Relaxed surfaces of AgInZnTe3 (C2221)

Miller indices refer to the conventional cell with roughly a = 18.7 Å, b = 6.3 Å, c = 6.3 Å. A slab's termination, or an adsorbate's site, needn't be the most stable one. Unless it was free, the lattice is the bulk crystal's, which may come from another functional.

A (310) slab (6 Ag, 6 In, 18 Te and 6 Zn atoms), relaxed in r2SCAN+rVV10:
36
Lattice="6.2498 0 0 0 13.2835 0 0 0 25.6674" pbc="T T F"
Te 4.719 1.039 6.581
Te 4.647 9.688 6.964
Te 4.807 5.495 7.265
Ag 3.596 12.119 7.702
In 3.585 3.085 7.9
Zn 3.475 7.629 7.959
Ag 5.73 1.081 9.125
In 6.126 9.913 9.284
Te 1.407 12.257 9.344
Zn 0.012 5.378 9.464
Te 1.455 7.574 9.546
Te 1.461 3.165 9.675
Te 4.649 5.315 11.611
Te 4.615 1.12 11.672
Ag 3.124 7.592 11.746
Te 4.647 9.879 11.684
In 2.975 12.119 11.667
Zn 3.023 3.229 11.842
Zn 6.148 1.012 13.826
Ag 6.249 9.931 13.921
Te 1.49 3.12 13.995
In 6.1 5.405 14
Te 1.522 7.645 13.984
Te 1.524 12.208 14.057
Te 4.586 1.075 15.993
Te 4.58 9.95 16.122
Zn 3.137 12.145 16.203
Te 4.532 5.267 16.323
In 3.001 7.611 16.383
Ag 2.605 3.159 16.543
Zn 0.35 9.895 17.708
In 0.461 1.156 17.768
Ag 0.471 5.404 17.965
Te 1.682 12.029 18.402
Te 1.522 7.836 18.704
Te 1.594 3.201 19.087

A (011) slab (10 Ag, 10 In, 30 Te and 10 Zn atoms), relaxed in r2SCAN+rVV10:
60
Lattice="8.8588 0 0 0 18.7359 0 0 0 23.3495" pbc="T T F"
Te 4.399 0.017 6.479
Te 8.814 5.939 6.612
Te 0 0.182 7.086
Te 4.414 6.146 7.134
Te 4.391 12.721 7.062
Te 8.808 12.657 7.148
Zn 2.063 5.044 7.749
In 6.499 17.625 7.718
Zn 6.738 4.995 7.771
Ag 2.329 17.621 7.778
In 2.213 11.337 7.893
Ag 6.546 11.339 7.878
Ag 4.394 1.128 8.977
Ag 8.801 7.184 9.036
Te 6.759 9.153 9.422
Zn 4.398 13.967 9.372
Zn 8.823 13.977 9.4
Te 2.188 15.453 9.406
Te 6.594 15.465 9.438
In 0.019 1.607 9.477
Te 2.357 3.114 9.451
Te 6.496 3.079 9.499
In 4.411 7.662 9.484
Te 2.012 9.122 9.508
Te 4.416 0.005 11.55
Te 8.847 6.009 11.565
Zn 2.184 4.517 11.675
Zn 6.614 4.555 11.675
In 6.614 10.833 11.675
Ag 2.184 10.892 11.675
Te 4.399 12.569 11.658
Te 8.828 12.569 11.691
In 2.184 17.061 11.675
Ag 6.614 17.074 11.675
Te 8.812 0.005 11.8
Te 4.381 6.009 11.785
Te 2.357 9.122 13.841
In 4.35 1.607 13.872
Te 2.012 3.114 13.899
Te 6.731 3.079 13.851
In 8.816 7.662 13.866
Te 6.468 9.153 13.927
Zn 4.405 13.977 13.95
Te 2.181 15.453 13.943
Te 6.633 15.465 13.912
Zn 8.829 13.967 13.977
Ag 4.426 7.184 14.314
Ag 8.833 1.128 14.373
In 2.155 11.337 15.456
Ag 6.681 11.339 15.472
Zn 2.306 5.044 15.601
Zn 6.49 4.995 15.579
Ag 2.039 17.621 15.571
In 6.729 17.625 15.632
Te 8.813 6.146 16.216
Te 4.419 12.657 16.201
Te 4.368 0.182 16.264
Te 8.837 12.721 16.288
Te 4.414 5.939 16.738
Te 8.828 0.017 16.871

A (100) slab (4 Ag, 4 In, 12 Te and 4 Zn atoms), relaxed in r2SCAN+rVV10:
24
Lattice="6.2498 0 0 0 6.2785 0 0 0 33.0758" pbc="T T F"
Te 4.93 1.672 8.328
Te 1.319 4.607 8.328
Zn 3.125 0 8.419
Ag 3.125 3.139 9.859
In 0 0 10.182
Te 1.625 1.667 11.729
Te 4.625 4.612 11.729
In 3.125 0 13.398
Ag 0 3.139 13.406
Te 4.701 1.589 15.076
Te 1.549 4.689 15.076
Zn 0 0 16.533
Zn 3.125 3.139 16.543
Te 1.576 1.55 17.999
Te 4.673 4.728 17.999
Ag 3.125 0 19.67
In 0 3.139 19.678
Te 4.75 1.473 21.347
Te 1.5 4.806 21.347
In 3.125 3.139 22.894
Ag 0 0 23.217
Te 1.806 1.467 24.748
Zn 0 3.139 24.656
Te 4.444 4.811 24.748

A (301) slab (10 Ag, 10 In, 30 Te and 10 Zn atoms), relaxed in r2SCAN+rVV10 with the first 12 atoms held:
60
Lattice="6.2785 0 0 0 26.5061 0 0 0 23.4453" pbc="T T F"
Ag 3.139 5.615 11.642
Te 4.7 7.848 11.643
Te 4.718 21.076 11.618
Te 4.645 3.325 11.723
Zn 3.139 9.973 11.701
In 3.139 14.351 11.741
Te 4.773 16.578 11.723
In 3.139 18.805 11.705
Zn 3.139 23.183 11.744
Ag 3.139 1.035 11.804
Te 4.718 12.081 11.828
Te 4.7 25.309 11.802
Te 4.778 12.212 6.761
Te 4.677 16.733 6.815
Te 4.949 25.365 6.908
Te 4.761 3.533 7.018
Te 5.017 20.829 7.132
Te 4.927 7.722 7.224
Ag 3.683 1.105 7.698
In 3.533 14.488 7.77
Ag 3.716 23.13 7.817
Zn 3.549 5.58 7.919
In 3.615 10.004 7.944
Zn 3.615 18.875 7.901
Ag 6.062 16.617 9.211
Ag 5.888 12.093 9.318
Zn 0.026 21.071 9.345
In 6.181 25.351 9.322
In 6.196 3.24 9.376
Te 1.505 5.609 9.445
Te 1.516 18.815 9.435
Te 1.628 1.064 9.486
Zn 0.003 7.733 9.535
Te 1.416 14.312 9.494
Te 1.468 9.979 9.619
Te 1.636 23.129 9.583
Te 1.468 23.177 13.826
Te 1.636 10.028 13.863
Zn 0.003 25.423 13.911
Te 1.505 1.041 14.001
Te 1.628 5.586 13.96
Te 1.516 14.341 14.011
Te 1.416 18.844 13.952
In 6.196 3.411 14.069
In 6.181 7.805 14.123
Zn 0.026 12.086 14.1
Ag 5.888 21.063 14.127
Ag 6.062 16.539 14.234
Zn 3.549 1.071 15.526
Zn 3.615 14.281 15.544
In 3.615 23.152 15.502
Ag 3.716 10.027 15.629
Ag 3.683 5.545 15.747
In 3.533 18.668 15.676
Te 4.927 25.434 16.222
Te 5.017 12.328 16.314
Te 4.761 3.117 16.428
Te 4.949 7.791 16.538
Te 4.677 16.423 16.63
Te 4.778 20.945 16.684

A (201) slab (4 Ag, 4 In, 12 Te and 4 Zn atoms), relaxed in r2SCAN+rVV10 with the first 10 atoms held:
24
Lattice="6.2785 0 0 -3.1392 11.2614 0 0 0 24.3589" pbc="T T F"
Te 4.773 2.601 10.169
In 3.139 4.788 10.588
Te -1.561 7.032 10.948
Zn 3.139 9.074 11.486
Te -1.579 11.147 11.96
Ag 0 2.074 12.399
Te 1.505 4.336 12.769
Ag 0 6.597 13.138
Te 1.561 8.786 13.578
Zn 0 10.858 14.052
Te 2.12 0.929 7.049
Ag -2.953 10.71 7.94
Te 1.729 5.244 8.206
Ag 0.543 2.727 8.375
Zn 0.428 7.073 9.318
Te 1.562 9.438 9.403
In 3.019 0.472 9.615
Te 4.621 1.687 14.55
In 3.082 4.016 15.103
In 3.697 8.313 15.247
Te -1.245 5.988 15.672
Zn 0.45 1.48 16.016
Te -1.341 10.522 16.318
Te 1.333 3.558 17.15

A (110) slab (4 Ag, 4 In, 12 Te and 4 Zn atoms), relaxed in r2SCAN+rVV10:
24
Lattice="6.2498 0 0 0 9.88 0 0 0 25.4142" pbc="T T F"
Te 4.593 4.383 6.933
Te 1.869 7.223 7.849
Ag 0.113 9.115 8.229
Zn 3.383 3.035 8.657
In 6.145 5.463 8.9
Te 4.503 0.706 9.326
Te 1.353 3.37 10.188
In 3.015 8.319 10.169
Te 4.825 6.459 11.199
Zn 6.195 1.373 11.272
Ag 3.141 4.442 11.961
Te 1.497 9.387 12.268
Te 4.622 2.393 13.147
Ag 0.016 7.338 13.453
Zn 3.071 0.527 14.142
Te 1.7 5.322 14.216
In 6.14 3.461 15.245
Te 4.478 8.41 15.226
Te 1.378 1.194 16.088
In 3.02 6.317 16.515
Zn 0.258 8.745 16.757
Ag 3.238 2.666 17.185
Te 4.994 4.557 17.565
Te 1.468 7.397 18.482

A (201) slab (8 Ag, 8 In, 24 Te and 8 Zn atoms), relaxed in r2SCAN+rVV10 with the first 18 atoms held:
48
Lattice="11.6907 0 0 3.3718 12.0958 0 0 0 24.798" pbc="T T F"
Te 8.879 5.663 10.579
Te 10.565 11.711 10.579
Zn 9.584 0.587 11.116
Zn 11.27 6.635 11.116
Te 12.847 4.575 11.59
Te 14.533 10.623 11.59
Ag 3.684 5.491 12.029
Ag 5.37 11.539 12.029
Te 5.458 3.434 12.399
Te 7.144 9.482 12.399
Ag 8.04 4.277 12.769
Ag 9.726 10.324 12.769
Te 9.73 2.185 13.208
Te 11.416 8.233 13.208
Zn 12.146 3.132 13.682
Zn 13.831 9.18 13.682
Te 1.998 1.063 14.219
Te 3.684 7.111 14.219
Te 3.331 10.541 6.822
Te 6.486 2.876 7.78
Te 8.063 9.034 7.816
Ag 5.797 10.493 7.777
Ag 5.247 5.069 8.435
Te 10.307 1.694 8.777
Te 11.986 7.787 8.869
Zn 10.229 9.664 9.036
Zn 8.596 3.599 9.085
In 2.686 9.276 9.079
Te 2.962 0.57 9.559
Te 4.399 7.066 9.864
In 0.97 2.381 9.956
In 5.431 1.779 10.145
In 7.069 7.831 10.102
In 4.656 1.979 14.688
In 6.32 8.058 14.662
In 10.468 6.281 14.885
Te 9.929 12.054 14.92
Te 7.817 5.746 15.236
In 9.146 0.959 15.724
Zn 2.939 5.202 15.731
Zn 4.522 11.23 15.755
Te 13.751 10.533 15.937
Te 12.162 4.459 16.01
Ag 8.202 10.76 16.363
Te 4.405 3.516 16.982
Ag 7.101 3.617 17.012
Te 6.007 9.538 17.025
Te 9.255 2.404 17.96

A (310) slab (10 Ag, 10 In, 30 Te and 10 Zn atoms), relaxed in r2SCAN+rVV10 with the first 24 atoms held:
60
Lattice="6.2498 0 0 0 13.2835 0 0 0 34.523" pbc="T T F"
Zn 0 0.986 13.919
Te 1.545 3.123 13.854
In 0 5.417 13.923
Te 1.562 7.695 13.895
Ag 0 9.944 14.022
Te 1.58 12.163 14.04
Te 4.705 0.91 16.056
Ag 3.125 3.129 16.073
Te 4.687 5.378 16.2
In 3.125 7.655 16.173
Te 4.67 9.95 16.241
Zn 3.125 12.086 16.176
Te 1.562 3.243 18.323
Zn 0 9.818 18.347
Te 1.545 11.955 18.282
In 0 0.966 18.35
Ag 0 5.492 18.45
Te 1.58 7.711 18.467
Te 4.705 9.742 20.483
Ag 3.125 11.961 20.501
Te 4.687 0.926 20.628
In 3.125 3.204 20.6
Zn 3.125 7.635 20.604
Te 4.67 5.498 20.669
Te 4.835 1.04 6.583
Te 4.729 9.719 6.967
Te 4.893 5.517 7.206
Ag 3.673 12.146 7.711
In 3.669 3.109 7.828
Zn 3.561 7.643 7.924
Ag 5.772 1.068 9.159
In 6.209 9.922 9.29
Te 1.485 12.268 9.348
Zn 0.083 5.38 9.417
Te 1.529 7.574 9.494
Te 1.537 3.163 9.585
Te 4.726 5.325 11.565
Te 4.705 1.113 11.725
Zn 3.108 3.221 11.732
Ag 3.21 7.608 11.679
Te 4.735 9.887 11.698
In 3.059 12.121 11.661
Ag 0.085 1.013 22.844
Zn 6.233 5.4 22.791
Te 1.58 7.509 22.798
Te 1.61 12.018 22.825
In 6.184 9.784 22.862
Te 1.601 3.296 22.958
Te 4.662 5.458 24.938
Te 4.654 1.047 25.029
Zn 3.208 3.242 25.106
Te 4.61 9.637 25.175
In 3.084 11.982 25.233
Ag 2.647 7.553 25.364
Zn 0.436 0.978 26.599
In 0.544 5.513 26.695
Ag 0.548 9.758 26.812
Te 1.768 3.104 27.317
Te 1.604 12.186 27.556
Te 1.71 7.582 27.94

A (011) slab (16 Ag, 16 In, 48 Te and 16 Zn atoms), relaxed in r2SCAN+rVV10 with the first 26 atoms held:
96
Lattice="8.8588 0 0 0 18.7359 0 0 0 29.9936" pbc="T T F"
Te 8.783 0 11.72
Te 2.22 9.368 13.844
In 4.389 1.587 13.889
Ag 8.818 1.676 13.889
Te 2.18 3.253 13.908
Te 6.597 3.253 13.87
Ag 4.389 7.692 13.889
In 8.818 7.781 13.889
Te 6.558 9.368 13.935
Zn 8.818 14.022 13.889
Zn 4.389 14.082 13.889
Te 2.155 15.483 13.883
Te 6.623 15.483 13.896
Te 4.333 0 16.15
Te 8.854 0 16.059
Zn 2.164 4.714 16.104
Zn 6.593 4.654 16.104
Te 4.398 6.115 16.11
Te 8.789 6.115 16.098
In 2.164 10.955 16.104
Ag 6.593 11.044 16.104
Te 4.373 12.621 16.085
Te 8.814 12.621 16.123
Ag 2.164 17.06 16.104
In 6.593 17.149 16.104
Te 6.629 9.368 18.273
Te 4.38 0.143 6.467
Te 8.818 5.958 6.614
Te 8.849 0.268 7.011
Te 4.423 6.136 7.031
Te 4.401 12.774 7.041
Te 8.819 12.76 7.081
Zn 2.078 5.067 7.736
Ag 2.313 17.705 7.735
In 6.486 17.727 7.67
Zn 6.735 5.011 7.761
Ag 6.583 11.412 7.831
In 2.2 11.419 7.857
Ag 4.404 1.242 8.97
Ag 8.802 7.212 9.035
In 4.426 7.745 9.315
Zn 4.404 14.028 9.344
Zn 8.821 14.093 9.324
In 0.027 1.637 9.437
Te 2.013 9.17 9.428
Te 6.784 9.217 9.368
Te 2.204 15.536 9.363
Te 6.585 15.554 9.381
Te 6.519 3.141 9.544
Te 2.348 3.177 9.49
Te 4.427 0.06 11.529
Ag 2.163 10.975 11.545
Te 4.39 6.15 11.63
Te 8.857 6.106 11.599
In 6.632 10.923 11.605
Te 4.392 12.62 11.628
Te 8.828 12.666 11.596
In 2.194 17.134 11.639
Zn 2.217 4.652 11.681
Zn 6.6 4.701 11.674
Ag 6.576 17.08 11.67
Ag 8.835 7.712 18.323
Zn 4.336 14.02 18.312
Zn 8.811 14.069 18.32
Ag 4.39 1.607 18.449
In 8.78 1.555 18.389
Te 2.161 3.253 18.365
Te 6.584 3.298 18.397
In 4.359 7.766 18.355
Te 2.163 15.518 18.363
Te 6.555 15.474 18.395
Te 2.125 9.428 18.464
Te 0.033 12.509 20.45
Te 4.205 12.545 20.503
Zn 2.149 4.66 20.649
Te 4.349 6.168 20.63
Te 8.827 6.186 20.613
In 6.526 11.005 20.556
Te 4.54 18.538 20.566
Te 8.627 18.585 20.626
Zn 6.591 4.725 20.67
In 2.127 17.113 20.678
Ag 2.149 10.61 21.024
Ag 6.61 16.58 20.959
In 4.353 2.051 22.136
Ag 8.829 2.044 22.162
Zn 8.676 14.379 22.233
Ag 4.24 8.337 22.259
In 0.067 8.359 22.323
Zn 4.475 14.435 22.257
Te 6.593 3.392 22.913
Te 2.152 3.406 22.952
Te 6.562 9.636 22.982
Te 2.129 15.504 22.962
Te 6.593 15.326 23.379
Te 2.173 9.511 23.527

A (310) slab (10 Ag, 10 In, 30 Te and 10 Zn atoms), relaxed in r2SCAN+rVV10 with the first 24 atoms held:
60
Lattice="6.2498 0 0 0 13.2835 0 0 0 34.4975" pbc="T T F"
Te 4.705 0.91 13.829
Ag 3.125 3.129 13.847
In 3.125 7.655 13.946
Zn 3.125 12.086 13.949
Te 4.687 5.378 13.973
Te 4.67 9.95 14.014
In 0 0.966 16.124
Te 1.562 3.243 16.096
Zn 0 9.818 16.12
Te 1.545 11.955 16.056
Ag 0 5.492 16.223
Te 1.58 7.711 16.241
Te 4.705 9.742 18.257
Ag 3.125 11.961 18.275
Te 4.687 0.926 18.401
In 3.125 3.204 18.374
Te 4.67 5.498 18.442
Zn 3.125 7.635 18.377
Zn 0 5.367 20.548
Te 1.545 7.504 20.483
Te 1.562 12.076 20.524
In 0 9.798 20.552
Ag 0 1.041 20.651
Te 1.58 3.26 20.669
Te 1.398 7.44 6.673
Te 1.883 3.311 7.01
Te 1.762 12.004 7.015
Ag 0.569 1.07 7.766
Zn 0.434 5.268 7.753
In 0.439 9.714 7.809
Ag 2.851 7.572 8.996
Zn 3.036 3.21 9.319
Te 4.626 5.394 9.33
In 3.171 12.182 9.432
Te 4.755 1.163 9.527
Te 4.571 9.733 9.562
Te 1.575 3.128 11.569
In 6.209 5.418 11.64
Te 1.626 7.661 11.564
Zn 0.023 0.993 11.687
Ag 0.007 9.884 11.769
Te 1.591 12.139 11.762
Te 4.716 5.314 22.735
Ag 3.131 7.569 22.729
Zn 3.147 3.177 22.811
Te 4.7 1.042 22.928
Te 4.751 9.792 22.934
In 3.084 12.036 22.858
Te 1.446 7.721 24.936
Te 1.63 3.007 24.971
In 0.046 5.271 25.065
Zn 6.161 0.959 25.179
Te 1.501 12.059 25.167
Ag 5.976 9.881 25.501
Ag 3.694 3.1 26.731
In 3.564 7.739 26.689
Zn 3.559 12.185 26.745
Te 5.008 0.859 27.487
Te 4.887 5.45 27.483
Te 4.522 10.014 27.825
